Relaxed surfaces of BaCuTeF (P4/nmm)

Miller indices refer to the conventional cell with roughly a = 4.4 Å, c = 9.4 Å. A slab's termination, or an adsorbate's site, needn't be the most stable one. Unless it was free, the lattice is the bulk crystal's, which may come from another functional.

A (102) slab (8 Ba, 8 Cu, 8 F and 8 Te atoms), relaxed in r2SCAN with the first 16 atoms held:
32
Lattice="4.4195 0 0 0 12.9211 0 0 0 27.0828" pbc="T T F"
F 1.105 1.17 11.124
Cu 1.105 7.63 11.124
Te 1.105 5.02 11.705
Ba 1.105 11.502 11.725
Ba 3.315 2.247 12.134
Te 3.315 8.729 12.154
Cu 3.315 6.119 12.735
F 3.315 12.579 12.735
Cu 1.105 4.607 14.347
F 1.105 11.068 14.347
Te 1.105 1.997 14.929
Ba 1.105 8.479 14.949
Te 3.315 5.706 15.378
Ba 3.315 12.145 15.358
Cu 3.315 3.095 15.959
F 3.315 9.556 15.959
F 1.105 4.087 7.996
Te 1.105 7.945 8.444
Ba 1.105 1.618 8.611
Cu 1.105 10.455 8.588
Te 3.315 11.795 8.749
Ba 3.315 5.31 8.912
F 3.315 2.656 9.457
Cu 3.315 9.105 9.463
Cu 1.105 1.621 17.62
F 1.105 8.07 17.625
Ba 1.105 5.416 18.171
Te 1.105 11.852 18.333
Cu 3.315 0.271 18.495
Ba 3.315 9.108 18.472
Te 3.315 2.781 18.638
F 3.315 6.639 19.087

A (101) slab (6 Ba, 6 Cu, 6 F and 6 Te atoms), relaxed in r2SCAN:
24
Lattice="4.4195 0 0 0 10.4096 0 0 0 27.0824" pbc="T T F"
Te 1.105 6.969 7.878
F 1.105 2.77 8.592
Ba 3.315 4.158 9.019
Cu 3.315 7.502 9.083
Ba 1.105 0.466 9.855
F 3.315 1.775 10.331
Cu 1.105 7.092 10.483
Te 3.315 8.552 11.413
Te 1.105 4.814 11.827
F 1.105 0.944 12.42
Cu 3.315 6.129 12.663
Ba 3.315 2.277 13.04
Ba 1.105 9.161 14.043
Cu 1.105 5.308 14.42
F 3.315 0.084 14.662
Te 3.315 6.623 15.255
Te 1.105 2.886 15.67
Cu 3.315 4.345 16.6
F 1.105 9.662 16.752
Ba 3.315 0.562 17.228
Cu 1.105 3.936 18
Ba 1.105 7.279 18.064
F 3.315 8.667 18.491
Te 3.315 4.468 19.204

A (110) slab (8 Ba, 8 Cu, 8 F and 8 Te atoms), relaxed in r2SCAN:
32
Lattice="6.2502 0 0 0 9.4248 0 0 0 28.3003" pbc="T T F"
Te 3.125 1.254 7.923
Ba 0 2.878 8.139
F 1.385 4.51 9.451
F 4.865 4.51 9.451
Cu 1.894 0.278 9.962
Cu 4.356 0.278 9.962
Ba 3.125 3.393 10.939
Ba 0 6.125 10.901
Te 3.125 7.64 10.922
Te 0 1.368 11.197
F 1.523 4.731 12.569
F 4.727 4.731 12.569
Cu 1.822 9.276 12.609
Cu 4.428 9.276 12.609
Ba 3.125 6.15 14.135
Te 0 7.906 14.096
Te 3.125 1.519 14.205
Ba 0 3.275 14.165
Cu 1.303 0.148 15.691
Cu 4.947 0.148 15.691
F 1.602 4.694 15.731
F 4.648 4.694 15.731
Te 3.125 8.057 17.104
Te 0 1.785 17.378
Ba 3.125 3.3 17.4
Ba 0 6.032 17.361
Cu 1.231 9.147 18.339
Cu 5.019 9.147 18.339
F 1.74 4.915 18.85
F 4.51 4.915 18.85
Ba 3.125 6.546 20.162
Te 0 8.171 20.378

A (112) slab (8 Ba, 8 Cu, 8 F and 8 Te atoms), relaxed in r2SCAN with the first 16 atoms held:
32
Lattice="6.2502 0 0 0 11.3089 0 0 0 24.5854" pbc="T T F"
Ba 3.125 0.84 10.504
Te 0 6.519 10.521
Cu 1.563 4.4 10.99
Cu 4.688 4.4 10.99
F 1.563 10.055 10.99
F 4.688 10.055 10.99
Te 0 2.282 11.46
Ba 3.125 7.96 11.477
Te 3.125 4.792 13.125
Ba 0 10.422 13.109
Cu 1.563 2.673 13.595
Cu 4.688 2.673 13.595
F 1.563 8.328 13.595
F 4.688 8.328 13.595
Te 3.125 0.554 14.065
Ba 0 6.233 14.081
Te 3.125 8.122 7.847
Ba 0 2.539 8.081
F 1.417 0.557 8.517
F 4.833 0.557 8.517
Te 3.125 3.869 8.742
Ba 0 9.717 8.847
Cu 1.901 6.14 8.917
Cu 4.349 6.14 8.917
Cu 1.224 0.934 15.669
Cu 5.026 0.934 15.669
Ba 3.125 8.666 15.738
Te 0 3.204 15.843
F 1.708 6.516 16.068
F 4.543 6.516 16.068
Ba 3.125 4.535 16.505
Te 0 10.26 16.739

A (111) slab (8 Ba, 8 Cu, 8 F and 8 Te atoms), relaxed in r2SCAN:
32
Lattice="6.2502 0 0 3.1251 9.9294 0 0 0 27.6651" pbc="T T F"
F 1.648 3.256 8.098
Te 9.273 9.715 8.38
Ba 2.97 1.357 8.902
Ba 6.386 4.267 9.703
Cu 4.331 8.136 9.926
Cu 8.122 8.051 9.952
Te 3.189 5.823 10.184
F 4.663 2.496 10.733
F 1.568 2.437 10.903
Te 6.229 8.792 11.449
Ba 6.205 0.661 11.917
Cu 4.43 6.911 12.289
Cu 8.072 6.891 12.268
Ba 3.152 3.413 12.757
Te 6.27 5.11 13.262
F 1.594 1.513 13.829
F 4.656 1.532 13.836
Te 3.105 7.864 14.404
Ba 6.223 9.56 14.908
Cu 4.945 6.063 15.376
Cu 7.554 6.083 15.397
Ba 6.295 2.383 15.748
Te 3.146 4.182 16.216
F 4.683 0.607 16.762
F 1.587 0.549 16.932
Te 6.186 7.151 17.482
Cu 5.044 4.838 17.739
Cu 7.503 4.923 17.713
Ba 2.99 8.707 17.963
Ba 3.28 1.688 18.763
Te 6.353 3.259 19.285
F 7.728 9.718 19.567

A (100) slab (6 Ba, 6 Cu, 6 F and 6 Te atoms), relaxed in r2SCAN with the first 8 atoms held:
24
Lattice="4.4195 0 0 0 9.4248 0 0 0 26.8488" pbc="T T F"
Cu 1.105 0 12.32
Ba 3.315 3.236 12.32
F 1.105 4.712 12.32
Te 3.315 7.919 12.32
Cu 3.315 0 14.529
Te 1.105 1.506 14.529
F 3.315 4.712 14.529
Ba 1.105 6.189 14.529
Te 3.315 8.161 7.696
F 1.105 4.231 7.858
Ba 3.315 2.985 7.985
Cu 1.105 9.13 8.563
Ba 1.105 6.083 9.926
F 3.315 4.646 9.968
Cu 3.315 9.249 10.07
Te 1.105 1.603 10.242
Te 3.315 7.821 16.607
Cu 1.105 0.176 16.779
Ba 3.315 3.342 16.923
F 1.105 4.779 16.881
Cu 3.315 0.295 18.285
Ba 1.105 6.44 18.864
F 3.315 5.194 18.991
Te 1.105 1.264 19.153
